Relaxed crystal structures

Ag8InAl7O16 (P-3m1), relaxed in HSE06:
{"group": "P-3m1", "cell": {"a": 5.885, "c": 12.259}, "sites": [["Ag", "2d", "1/3", "2/3", 0.2513], ["Ag", "6i", 0.1681, 0.8319, 0.7477], ["In", "1a", 0, 0, 0], ["Al", "1b", 0, 0, 0.5], ["Al", "3e", 0.5, 0, 0], ["Al", "3f", 0.5, 0, 0.5], ["O", "2d", "1/3", "2/3", 0.0804], ["O", "2d", "1/3", "2/3", 0.4231], ["O", "6i", 0.1665, 0.8335, 0.5765], ["O", "6i", 0.181, 0.819, 0.9186]]}

KAg7Al8O16 (P-6m2), relaxed in HSE06:
{"group": "P-6m2", "cell": {"a": 5.8, "c": 12.336}, "sites": [["K", "1a", 0, 0, 0], ["Ag", "1d", "1/3", "2/3", 0.5], ["Ag", "3j", 0.4999, 0.5001, 0], ["Ag", "3k", 0.8322, 0.1678, 0.5], ["Al", "2i", "2/3", "1/3", 0.2513], ["Al", "6n", 0.1652, 0.8348, 0.2533], ["O", "2g", 0, 0, 0.1858], ["O", "2h", "1/3", "2/3", 0.3273], ["O", "6n", 0.5004, 0.4996, 0.1713], ["O", "6n", 0.8298, 0.1702, 0.3303]]}

Ag7AuAl8O16 (P-6m2), relaxed in HSE06:
{"group": "P-6m2", "cell": {"a": 5.78, "c": 12.216}, "sites": [["Ag", "1a", 0, 0, 0], ["Ag", "3j", 0.4996, 0.5004, 0], ["Ag", "3k", 0.8334, 0.1666, 0.5], ["Au", "1d", "1/3", "2/3", 0.5], ["Al", "2i", "2/3", "1/3", 0.2503], ["Al", "6n", 0.1656, 0.8344, 0.2499], ["O", "2g", 0, 0, 0.171], ["O", "2h", "1/3", "2/3", 0.3319], ["O", "6n", 0.4986, 0.5014, 0.1724], ["O", "6n", 0.8336, 0.1664, 0.3266]]}

Ag7CuAl8O16 (P-6m2), relaxed in HSE06:
{"group": "P-6m2", "cell": {"a": 5.767, "c": 12.108}, "sites": [["Ag", "1a", 0, 0, 0], ["Ag", "3j", 0.4994, 0.5006, 0], ["Ag", "3k", 0.8332, 0.1668, 0.5], ["Cu", "1d", "1/3", "2/3", 0.5], ["Al", "2i", "2/3", "1/3", 0.251], ["Al", "6n", 0.1669, 0.8331, 0.2529], ["O", "2g", 0, 0, 0.1728], ["O", "2h", "1/3", "2/3", 0.3389], ["O", "6n", 0.4983, 0.5017, 0.1739], ["O", "6n", 0.8332, 0.1668, 0.3288]]}

Ag8GaAl7O16 (P-3m1), relaxed in HSE06:
{"group": "P-3m1", "cell": {"a": 5.803, "c": 12.237}, "sites": [["Ag", "2d", "1/3", "2/3", 0.2503], ["Ag", "6i", 0.167, 0.833, 0.7492], ["Ga", "1a", 0, 0, 0], ["Al", "1b", 0, 0, 0.5], ["Al", "3e", 0.5, 0, 0], ["Al", "3f", 0.5, 0, 0.5], ["O", "2d", "1/3", "2/3", 0.0788], ["O", "2d", "1/3", "2/3", 0.4223], ["O", "6i", 0.1666, 0.8334, 0.5776], ["O", "6i", 0.1713, 0.8287, 0.9207]]}

LiAg7Al8O16 (P-6m2), relaxed in HSE06:
{"group": "P-6m2", "cell": {"a": 5.766, "c": 12.094}, "sites": [["Li", "1a", 0, 0, 0], ["Ag", "1d", "1/3", "2/3", 0.5], ["Ag", "3j", 0.5002, 0.4998, 0], ["Ag", "3k", 0.8336, 0.1664, 0.5], ["Al", "2i", "2/3", "1/3", 0.2494], ["Al", "6n", 0.165, 0.835, 0.2467], ["O", "2g", 0, 0, 0.1634], ["O", "2h", "1/3", "2/3", 0.3259], ["O", "6n", 0.5004, 0.4996, 0.1696], ["O", "6n", 0.8338, 0.1662, 0.3263]]}

NaAg7Al8O16 (P-6m2), relaxed in HSE06:
{"group": "P-6m2", "cell": {"a": 5.777, "c": 12.202}, "sites": [["Na", "1a", 0, 0, 0], ["Ag", "1d", "1/3", "2/3", 0.5], ["Ag", "3j", 0.5001, 0.4999, 0], ["Ag", "3k", 0.8329, 0.1671, 0.5], ["Al", "2i", "2/3", "1/3", 0.2502], ["Al", "6n", 0.165, 0.835, 0.2496], ["O", "2g", 0, 0, 0.1743], ["O", "2h", "1/3", "2/3", 0.3264], ["O", "6n", 0.5004, 0.4996, 0.1701], ["O", "6n", 0.8319, 0.1681, 0.3281]]}

Ag8Al7BO16 (P-3m1), relaxed in HSE06:
{"group": "P-3m1", "cell": {"a": 5.705, "c": 12.175}, "sites": [["Ag", "2d", "1/3", "2/3", 0.251], ["Ag", "6i", 0.1655, 0.8345, 0.748], ["Al", "1a", 0, 0, 0], ["Al", "3e", 0.5, 0, 0], ["Al", "3f", 0.5, 0, 0.5], ["B", "1b", 0, 0, 0.5], ["O", "2d", "1/3", "2/3", 0.0787], ["O", "2d", "1/3", "2/3", 0.4242], ["O", "6i", 0.1555, 0.8445, 0.5754], ["O", "6i", 0.1668, 0.8332, 0.9209]]}
